Relaxed surfaces of MnGa4 (Im-3m)

Miller indices refer to the conventional cell with roughly a = 5.5 Å. A slab's termination, or an adsorbate's site, needn't be the most stable one. Unless it was free, the lattice is the bulk crystal's, which may come from another functional.

A (110) slab with C added as an adsorbate (CGa16Mn4, net moment 1.1 μB), relaxed in RPBE with the first 12 atoms held:
21
Lattice="5.6646 0 0 0 8.0109 0 0 0 22.2909" pbc="T T F"
Ga 1.248 4.005 5.948
Ga 4.417 4.005 5.948
Mn 2.832 4.005 7.684
Ga 1.439 1.844 7.75
Ga 4.225 1.844 7.75
Ga 1.439 6.167 7.75
Ga 4.225 6.167 7.75
Mn 0 0 8.199
Ga 1.417 4.005 9.699
Ga 4.247 4.005 9.699
Ga 1.417 0 10.092
Ga 4.247 0 10.092
Ga 3.821 5.763 11.553
Mn 5.609 4.037 11.731
Ga 1.473 2.154 12
Mn 2.83 0.022 12.088
Ga 4.289 2.031 12.058
Ga 1.356 6.048 12.128
C 5.305 5.303 12.977
Ga 4.661 7.279 13.637
Ga 1.385 0.137 14.019

A (110) slab with C added as an adsorbate (CGa16Mn4, net moment 1 μB), relaxed in RPBE with the first 12 atoms held:
21
Lattice="5.6646 0 0 0 8.0109 0 0 0 22.2909" pbc="T T F"
Ga 1.248 4.005 5.948
Ga 4.417 4.005 5.948
Mn 2.832 4.005 7.684
Ga 1.439 1.844 7.75
Ga 4.225 1.844 7.75
Ga 1.439 6.167 7.75
Ga 4.225 6.167 7.75
Mn 0 0 8.199
Ga 1.417 4.005 9.699
Ga 4.247 4.005 9.699
Ga 1.417 0 10.092
Ga 4.247 0 10.092
Mn 5.539 4.005 11.705
Ga 1.475 2.208 12.026
Ga 1.475 5.803 12.026
Mn 2.787 0 12.122
Ga 4.246 1.993 12.133
Ga 4.246 6.018 12.133
C 4.315 4.005 12.883
Ga 0.883 0 13.651
Ga 4.064 0 14.195

A (110) slab with CO added as an adsorbate (CGa16Mn4O, net moment 0.9 μB), relaxed in RPBE with the first 12 atoms held:
22
Lattice="5.6646 0 0 0 8.0109 0 0 0 22.2909" pbc="T T F"
Ga 1.248 4.005 5.948
Ga 4.417 4.005 5.948
Mn 2.832 4.005 7.684
Ga 1.439 1.844 7.75
Ga 4.225 1.844 7.75
Ga 1.439 6.167 7.75
Ga 4.225 6.167 7.75
Mn 0 0 8.199
Ga 1.417 4.005 9.699
Ga 4.247 4.005 9.699
Ga 1.417 0 10.092
Ga 4.247 0 10.092
Mn 0 4.005 11.722
Ga 1.449 2.114 11.935
Ga 4.215 2.114 11.935
Ga 1.449 5.896 11.935
Ga 4.216 5.896 11.935
Mn 2.832 8.01 12.095
C 0 4.005 13.523
Ga 1.23 0 13.823
Ga 4.435 0 13.823
O 0 4.003 14.702

A (110) slab with CO2H added as an adsorbate (CGa16HMn4O2, net moment 0.3 μB), relaxed in RPBE with the first 12 atoms held:
24
Lattice="5.6646 0 0 0 8.0109 0 0 0 22.2909" pbc="T T F"
Ga 1.248 4.005 5.948
Ga 4.417 4.005 5.948
Mn 2.832 4.005 7.684
Ga 1.439 1.844 7.75
Ga 4.225 1.844 7.75
Ga 1.439 6.167 7.75
Ga 4.225 6.167 7.75
Mn 0 0 8.199
Ga 1.417 4.005 9.699
Ga 4.247 4.005 9.699
Ga 1.417 0 10.092
Ga 4.247 0 10.092
Mn 0.004 4.034 11.658
Ga 4.239 2.143 11.926
Ga 1.427 5.901 11.913
Ga 1.494 2.137 12.015
Ga 4.195 5.857 11.961
Mn 2.842 7.994 12.094
C 0.353 3.818 13.611
Ga 4.465 0 13.78
Ga 1.301 8.001 13.865
O 1.23 3.007 14.074
O 5.331 4.513 14.593
H 0.022 4.188 15.449

A (110) slab with CO2H added as an adsorbate (CGa16HMn4O2, net moment 0.2 μB), relaxed in RPBE with the first 12 atoms held:
24
Lattice="5.6646 0 0 0 8.0109 0 0 0 22.2909" pbc="T T F"
Ga 1.248 4.005 5.948
Ga 4.417 4.005 5.948
Mn 2.832 4.005 7.684
Ga 1.439 1.844 7.75
Ga 4.225 1.844 7.75
Ga 1.439 6.167 7.75
Ga 4.225 6.167 7.75
Mn 0 0 8.199
Ga 1.417 4.005 9.699
Ga 4.247 4.005 9.699
Ga 1.417 0 10.092
Ga 4.247 0 10.092
Mn 0 4.007 11.69
Ga 1.452 2.13 11.898
Ga 4.212 2.13 11.898
Ga 1.443 5.884 11.95
Ga 4.221 5.884 11.95
Mn 2.832 0.019 12.114
C 0 3.728 13.711
Ga 1.253 0.029 13.867
Ga 4.412 0.029 13.867
O 0 2.661 14.387
O 0 4.879 14.533
H 0 4.529 15.452

A (110) slab with N added as an adsorbate (Ga16Mn4N, net moment 1.1 μB), relaxed in RPBE with the first 12 atoms held:
21
Lattice="5.6646 0 0 0 8.0109 0 0 0 22.2909" pbc="T T F"
Ga 1.248 4.005 5.948
Ga 4.417 4.005 5.948
Mn 2.832 4.005 7.684
Ga 1.439 1.844 7.75
Ga 4.225 1.844 7.75
Ga 1.439 6.167 7.75
Ga 4.225 6.167 7.75
Mn 0 0 8.199
Ga 1.417 4.005 9.699
Ga 4.247 4.005 9.699
Ga 1.417 0 10.092
Ga 4.247 0 10.092
Mn 0 4.005 11.591
Ga 1.446 2.125 12.008
Ga 4.219 2.125 12.008
Ga 1.446 5.886 12.008
Ga 4.219 5.886 12.008
Mn 2.832 0 12.092
Ga 1.388 0 13.96
Ga 4.278 0 13.959
N 0 0 15.12
